Relaxed structures: Fm-3m AgCl(110) on Pbam Ca2SnO4(101)

3 cells of AgCl(110) on 1 of Ca2SnO4(101), with [1-1-2] along [10-1]; the film is strained by +1.6% and −1.9% in the plane and +0.3% along its normal. The learned potential PET-MAD placed the film on the substrate, for up to three pairs of terminations. DFT then relaxed up to 6 Å on each side of the interface, with the rest of the substrate held and the rest of the film rigid, and the same atoms of each slab alone.

The interface (36 Ag, 26 Ca, 36 Cl, 52 O and 13 Sn atoms), relaxed in r2SCAN+rVV10:
163
Lattice="6.612 0 0 0 9.6804 0 0 0 56" pbc="T T F"
O 5.605 3.101 7.515
O 1.818 4.417 7.513
Ca 2.651 6.386 7.736
Ca 3.397 2.906 7.967
Sn 6.514 4.737 8.068
O 0.427 6.706 8.175
O 4.245 0.355 8.678
O 4.538 5.499 8.667
O 1.658 1.763 8.956
Ca 5.302 7.932 9.077
Ca 6 1.692 9.315
Sn 2.438 0.045 9.528
O 2.933 7.764 9.582
O 0.106 4.415 10.105
O 0.433 9.137 10.104
O 4.084 3.009 10.272
Ca 1.092 6.633 10.539
Sn 4.742 4.872 10.706
Ca 1.826 3.113 10.9
O 5.438 6.75 11.111
O 2.655 0.42 11.53
O 2.827 5.352 11.502
O 0.004 1.847 11.708
Ca 3.619 7.895 11.961
Sn 0.641 9.668 12.16
Ca 4.364 1.798 12.299
O 1.336 7.797 12.542
O 5.097 4.365 12.776
O 5.326 9.205 12.906
O 2.471 2.97 13.163
Ca 6.111 6.599 13.352
Sn 3.155 4.84 13.551
Ca 0.199 3.082 13.75
O 3.838 6.711 13.94
O 0.983 0.475 14.196
O 1.212 5.316 14.327
O 4.97 1.871 14.583
Ca 1.997 7.922 14.773
Sn 5.653 0 14.972
Ca 2.697 1.759 15.171
O 6.336 7.81 15.36
O 3.482 4.365 15.617
O 3.711 9.205 15.747
O 0.856 2.97 16.004
Ca 4.495 6.599 16.193
Sn 1.54 4.84 16.392
Ca 5.196 3.082 16.591
O 2.223 6.711 16.781
O 5.98 0.475 17.037
O 6.209 5.316 17.168
O 3.355 1.871 17.424
Ca 0.382 7.922 17.614
Sn 4.038 0 17.813
Ca 1.082 1.759 18.012
O 4.721 7.81 18.201
O 1.867 4.365 18.458
O 2.096 9.205 18.588
O 5.853 2.97 18.845
Ca 2.88 6.599 19.034
Sn 6.536 4.84 19.233
Ca 3.58 3.082 19.432
O 0.608 6.711 19.622
O 4.365 0.475 19.878
O 4.605 5.312 19.999
O 1.733 1.872 20.258
Ca 5.357 7.904 20.462
Sn 2.43 0.01 20.635
Ca 6.069 1.774 20.859
O 3.086 7.824 21.047
O 0.264 4.347 21.277
O 0.436 9.247 21.366
O 4.253 2.946 21.686
Ca 1.261 6.585 21.869
Sn 4.958 4.829 22.054
Ca 1.959 3.069 22.267
O 5.618 6.705 22.475
O 2.697 0.489 22.694
O 3.01 5.329 22.738
O 0.143 1.872 23.265
Ca 3.732 7.938 23.343
Sn 0.732 9.634 23.383
Ca 4.392 1.758 23.734
O 1.432 7.846 23.864
O 5.292 4.305 24.077
O 5.446 9.292 24.192
O 2.656 3.004 24.439
Sn 3.318 4.858 24.754
Ca 6.33 6.558 24.782
O 4.069 6.641 25.231
Ca 0.511 3.16 25.278
O 1.438 5.194 25.485
Cl 1.638 0.581 26.147
Ag 5.202 9.508 26.327
Ag 2.684 7.909 26.358
Cl 4.513 3.738 26.966
Cl 6.478 7.346 27.438
Ag 1.806 5.411 27.721
Ag 3.074 1.957 28.468
Cl 0.873 3.17 28.54
Cl 5.099 0.501 28.72
Ag 1.276 9.143 28.661
Ag 5.461 5.303 28.872
Cl 3.244 7.062 28.998
Cl 4.148 3.701 30.719
Ag 1.997 5.257 30.687
Cl 1.955 0.502 30.848
Ag 6.34 2.132 30.765
Ag 4.37 8.575 30.844
Cl 6.498 6.829 30.851
Cl 5.318 0.484 32.721
Ag 3.114 2.097 32.721
Cl 0.91 3.711 32.721
Ag 5.318 5.324 32.721
Cl 3.114 6.938 32.721
Ag 0.91 8.551 32.721
Cl 2.012 0.484 34.672
Ag 6.42 2.097 34.672
Cl 4.216 3.711 34.672
Ag 2.012 5.324 34.672
Cl 6.42 6.938 34.672
Ag 4.216 8.551 34.672
Cl 5.318 0.484 36.623
Ag 3.114 2.097 36.623
Cl 0.91 3.711 36.623
Ag 5.318 5.324 36.623
Cl 3.114 6.938 36.623
Ag 0.91 8.551 36.623
Cl 2.012 0.484 38.573
Ag 6.42 2.097 38.573
Cl 4.216 3.711 38.573
Ag 2.012 5.324 38.573
Cl 6.42 6.938 38.573
Ag 4.216 8.551 38.573
Cl 5.318 0.484 40.524
Ag 3.114 2.097 40.524
Cl 0.91 3.711 40.524
Ag 5.318 5.324 40.524
Cl 3.114 6.938 40.524
Ag 0.91 8.551 40.524
Cl 2.012 0.484 42.475
Ag 6.42 2.097 42.475
Cl 4.216 3.711 42.475
Ag 2.012 5.324 42.475
Cl 6.42 6.938 42.475
Ag 4.216 8.551 42.475
Ag 3.103 2.096 44.378
Ag 5.307 5.322 44.378
Ag 0.899 8.549 44.378
Cl 5.32 0.493 44.469
Cl 0.912 3.719 44.469
Cl 3.116 6.946 44.469
Cl 2.016 0.475 46.323
Cl 4.22 3.702 46.323
Cl 6.424 6.929 46.323
Ag 6.435 2.099 46.562
Ag 2.027 5.325 46.562
Ag 4.231 8.552 46.562
Ag 3.128 2.077 48.123
Ag 5.332 5.304 48.123
Ag 0.924 8.53 48.123
Cl 5.336 0.483 48.457
Cl 0.928 3.71 48.457
Cl 3.132 6.937 48.457

The strained slab of Fm-3m AgCl(110) alone (36 Ag and 36 Cl atoms), relaxed in r2SCAN+rVV10:
72
Lattice="6.612 0 0 0 9.6804 0 0 0 35.84" pbc="T T F"
Cl 6.382 6.947 6.766
Cl 3.769 4.339 7.274
Cl 2.369 9.534 7.314
Ag 1.706 5.705 7.714
Ag 4.484 8.236 7.735
Ag 1.757 1.509 9.021
Ag 4.382 2.747 9.035
Ag 5.402 5.645 9.044
Ag 0.774 8.237 9.081
Cl 5.436 0.487 9.46
Cl 0.738 3.771 9.472
Cl 3.108 6.934 9.753
Cl 6.407 6.967 11.286
Cl 2.006 0.498 11.495
Ag 6.405 2.112 11.509
Cl 4.193 3.731 11.506
Ag 1.953 5.27 11.497
Ag 4.235 8.643 11.484
Cl 5.304 0.501 13.415
Ag 3.1 2.115 13.415
Cl 0.896 3.728 13.415
Ag 5.304 5.341 13.415
Cl 3.1 6.955 13.415
Ag 0.896 8.568 13.415
Cl 1.998 0.501 15.366
Ag 6.406 2.115 15.366
Cl 4.202 3.728 15.366
Ag 1.998 5.341 15.366
Cl 6.406 6.955 15.366
Ag 4.202 8.568 15.366
Cl 5.304 0.501 17.316
Ag 3.1 2.115 17.316
Cl 0.896 3.728 17.316
Ag 5.304 5.341 17.316
Cl 3.1 6.955 17.316
Ag 0.896 8.568 17.316
Cl 1.998 0.501 19.267
Ag 6.406 2.115 19.267
Cl 4.202 3.728 19.267
Ag 1.998 5.341 19.267
Cl 6.406 6.955 19.267
Ag 4.202 8.568 19.267
Cl 5.304 0.501 21.218
Ag 3.1 2.115 21.218
Cl 0.896 3.728 21.218
Ag 5.304 5.341 21.218
Cl 3.1 6.955 21.218
Ag 0.896 8.568 21.218
Cl 1.998 0.501 23.168
Ag 6.406 2.115 23.168
Cl 4.202 3.728 23.168
Ag 1.998 5.341 23.168
Cl 6.406 6.955 23.168
Ag 4.202 8.568 23.168
Ag 3.089 2.113 25.072
Ag 5.293 5.34 25.072
Ag 0.885 8.567 25.072
Cl 5.306 0.51 25.162
Cl 0.898 3.737 25.162
Cl 3.102 6.964 25.162
Cl 2.002 0.492 27.017
Cl 4.206 3.719 27.017
Cl 6.41 6.946 27.017
Ag 6.421 2.116 27.256
Ag 2.013 5.343 27.256
Ag 4.217 8.57 27.256
Ag 3.114 2.094 28.817
Ag 5.318 5.321 28.817
Ag 0.91 8.548 28.817
Cl 5.322 0.501 29.151
Cl 0.914 3.728 29.151
Cl 3.118 6.955 29.151
